Computed properties of NaRbZnS2 (P3m1)

This crystal was built from NaLiZnSe2 (P3m1; itself a constructed crystal) by replacing Se by S, then replacing Li by Rb.

The geometry is from HSE06 (our DFT code, 420 eV cutoff) under symmetry constraints. Values from r2SCAN (our DFT code) and the machine-learned potential PET-OMat-S follow a separate relaxation.

Computing times, on virtual CPUs of a shared AMD EPYC server
Method | k-points | One run
HSE06 (our DFT code) | 7×7×4 | 62 s on 2 CPUs
HSE06 (VASP) | 4×4×3 | not given
r2SCAN (our DFT code) | 7×7×4 | 24 s on 1 CPU
TPSS (Quantum ESPRESSO) | 7×7×4 | not given
r2SCAN0 (VASP) | 4×4×2 | not given
PET-OMat-S | n/a | under 1 s on 1 CPU
One run is the wall time to compute the 5-atom cell from scratch, at fixed geometry with those k-points, plus any analysis of its bands, orbitals and charges, which differs between methods. Semilocal runs correct the energies, forces and stresses of HSE06 (VASP) for a coarse k-mesh, and a single run's time leaves them out.

An atom moved by 3.5 Å as the cell relaxed, so its bonds may not be those that it was built with. A machine-learned potential finds that this structure, once disturbed, distorts and gains at least 99 meV per atom. The formation energy's elemental references include the S8 molecule.

Method | Band gap (eV) | Formation energy (eV/atom) | Volume per atom (Å³) | Harmonic-mean electron mass (m_e)
HSE06 | 2.04 | −0.952 | 26.42 | n/a
r2SCAN | 1.42 | −1.028 | 26.16 | 0.242
PET-OMat-S | n/a | −0.851 | 26.98 | n/a

In HSE06 the gap is nearly direct; the conduction edge is mainly Zn s and S s. r2SCAN0 typically makes a semiconductor's gap 0.7 eV too wide. The hybrid r2SCAN0 in the program VASP disagrees on the band gap, giving 2.98 eV. LDA in the program ABINIT disagrees on the band gap, giving 0.80 eV.

At 0 K, PBEsol in our DFT code finds it unstable against strain.

{"space_group": "P3m1 (No. 156)", "abc_angstrom": [4.278, 4.278, 8.336], "angles": [90, 90, 120], "sites": [["Rb", "1b", 0.3333, 0.6667, 0.2282], ["Na", "1a", 0, 0, 0.5728], ["Zn", "1c", 0.6667, 0.3333, 0.756], ["S", "1b", 0.3333, 0.6667, 0.8349], ["S", "1c", 0.6667, 0.3333, 0.4712]]}